Relaxed structures from a DFT study of gaseous Si(nPr)(OMe)2; name: dimethoxo(propyl)silicon

They can include metastable forms and fragments. An ion may have rearranged or come apart. Learned potentials proposed many of the starting structures.

The neutral form of Si(nPr)(OMe)2 (5 C, 13 H, 2 O and 1 Si atoms, doublet), relaxed in ωB97X-D3(BJ):
21
pbc="F F F"
Si -0.268 -1.315 -0.067
C -0.091 2.43 1.928
C -0.163 1.395 0.805
C -0.181 -0.052 1.324
H -0.08 3.457 1.53
H 0.819 2.295 2.536
H -0.957 2.34 2.604
H 0.694 1.529 0.122
H -1.063 1.569 0.193
H -1.047 -0.217 1.989
H 0.716 -0.259 1.934
C -1.964 -1.501 -2.18
O -1.667 -1.017 -0.88
H -1.211 -1.164 -2.911
H -2.003 -2.604 -2.197
H -2.95 -1.111 -2.475
C 2.331 -1.16 -0.832
O 0.956 -1.081 -1.16
H 2.615 -0.386 -0.096
H 2.918 -0.997 -1.748
H 2.595 -2.149 -0.419

The cation of Si(nPr)(OMe)2 (5 C, 13 H, 2 O and 1 Si atoms, charge +1, singlet), relaxed in ωB97X-D3(BJ):
21
pbc="F F F"
Si 0.186 0.68 -0.224
C -0.942 -2.012 0.119
C -1.749 -1.135 -0.836
C -1.597 0.364 -0.48
H -1.266 -1.888 1.165
H 0.147 -1.776 0.071
H -1.016 -3.08 -0.133
H -2.816 -1.4 -0.798
H -1.417 -1.299 -1.873
H -1.983 1.026 -1.271
H -2.129 0.612 0.453
C 2.565 0.695 -1.662
O 1.137 0.555 -1.464
H 3.057 0.983 -0.723
H 2.718 1.464 -2.429
H 2.948 -0.271 -2.017
C 0.4 1.306 2.491
O 0.858 1.09 1.137
H 0.683 2.326 2.779
H -0.69 1.18 2.56
H 0.908 0.579 3.136

The anion of Si(nPr)(OMe)2 (5 C, 13 H, 2 O and 1 Si atoms, charge -1, singlet), relaxed in ωB97X-D3(BJ):
21
pbc="F F F"
Si -0.427 -0.697 1.192
C 3.054 0.953 -0.781
C 2.062 -0.037 -0.161
C 0.77 0.595 0.36
H 2.6 1.48 -1.639
H 3.973 0.455 -1.142
H 3.353 1.722 -0.048
H 1.811 -0.814 -0.906
H 2.558 -0.579 0.665
H 1.008 1.358 1.127
H 0.248 1.132 -0.456
C -1.248 -1.085 -1.408
O -0.845 -1.666 -0.201
H -0.388 -0.73 -2.013
H -1.919 -0.217 -1.252
H -1.793 -1.833 -2.019
C -2.993 -0.022 1.75
O -1.78 0.417 1.219
H -2.849 -0.678 2.635
H -3.589 -0.601 1.012
H -3.606 0.847 2.065
